Relaxed surfaces of LiNdS2 (R-3m)

Miller indices refer to the conventional cell with roughly a = 4.0 Å, c = 18.6 Å. A slab's termination, or an adsorbate's site, needn't be the most stable one. Unless it was free, the lattice is the bulk crystal's, which may come from another functional.

A (0001) slab (6 Li, 6 Nd and 12 S atoms), relaxed in r2SCAN+rVV10:
24
Lattice="4.0425 0 0 0 7.0018 0 0 0 34.0378" pbc="T T F"
Li 0 0.074 8.347
S 2.021 5.928 9.171
S 0 2.226 9.328
Nd 0 4.616 10.729
Nd 2.021 1.162 10.966
S 2.021 3.559 12.409
S 0 6.894 12.465
Li 2.021 5.78 13.872
Li 0 2.395 13.994
S 2.021 1.175 15.419
S 0 4.661 15.427
Nd 0 0 17.019
Nd 2.021 3.501 17.019
S 0 2.341 18.611
S 2.021 5.826 18.619
Li 0 4.607 20.044
Li 2.021 1.221 20.166
S 0 0.108 21.572
S 2.021 3.443 21.629
Nd 2.021 5.84 23.072
Nd 0 2.386 23.309
S 0 4.776 24.71
S 2.021 1.073 24.867
Li 0 6.928 25.691

A (0001) slab (3 Li, 3 Nd and 6 S atoms), relaxed in r2SCAN+rVV10 with the first 6 atoms held:
12
Lattice="4.0425 0 0 -2.0213 3.5009 0 0 0 32.5469" pbc="T T F"
S 0 0 12.442
Li 0 2.334 13.933
S 2.021 1.167 15.423
Nd 0 0 17.019
S 0 2.334 18.614
Li 2.021 1.167 20.105
Li 0 0 8.404
S 0 2.334 9.071
Nd 2.021 1.167 10.911
S 0 0 21.436
Nd 0 2.334 23.148
S 2.021 1.167 24.585

A (10-17) slab (14 Li, 14 Nd and 28 S atoms), relaxed in r2SCAN+rVV10:
56
Lattice="8.085 0 0 -2.0213 10.2387 0 0 0 30.2942" pbc="T T F"
Li 6.059 9.751 8.121
S -0.091 8.295 8.224
S 4.143 8.291 8.245
Nd 2.021 6.495 8.847
Nd 6.078 6.374 9.023
S 3.993 4.608 9.349
S 0.063 4.601 9.366
Li 2.069 3.138 10.042
Li 5.857 2.983 10.063
S -0.006 0.952 10.23
S 4.065 1.032 10.406
Nd 0.036 9.359 10.82
Nd 4.025 9.329 10.852
S 2.015 7.401 11.42
S 6.087 7.436 11.521
Li 0.083 5.518 11.854
Li 3.973 5.526 11.922
S 2.029 3.747 12.507
S 6.052 3.741 12.463
Nd -0.003 1.846 12.988
Nd 4.044 1.813 13.092
S -0.021 10.175 13.554
S 4.067 10.175 13.581
Li 6.113 8.388 14.032
Li 1.973 8.351 14.114
S 4.018 6.538 14.545
S 0.023 6.571 14.628
Nd 6.066 4.678 15.111
Nd 2.019 4.635 15.184
S -0.023 2.742 15.666
S 4.067 2.775 15.75
Li 6.112 0.962 16.18
Li 1.972 0.925 16.262
S 1.997 9.377 16.713
S 6.085 9.377 16.74
Nd 4.041 7.501 17.202
Nd 0.003 7.467 17.306
S 2.033 5.572 17.831
S 6.056 5.566 17.787
Li -0.083 3.796 18.44
Li 4.112 3.787 18.372
S 1.998 1.877 18.773
S 6.07 1.912 18.875
Nd 2.039 10.223 19.443
Nd 6.027 10.193 19.474
S 4.02 8.281 19.888
S 0.006 8.362 20.065
Li 2.228 6.33 20.231
Li 6.016 6.176 20.252
S -0.063 4.713 20.928
S 4.092 4.705 20.945
Nd 2.007 2.939 21.272
Nd 6.064 2.819 21.448
S 3.942 1.023 22.049
S 0.091 1.018 22.07
Li 0.005 9.802 22.173
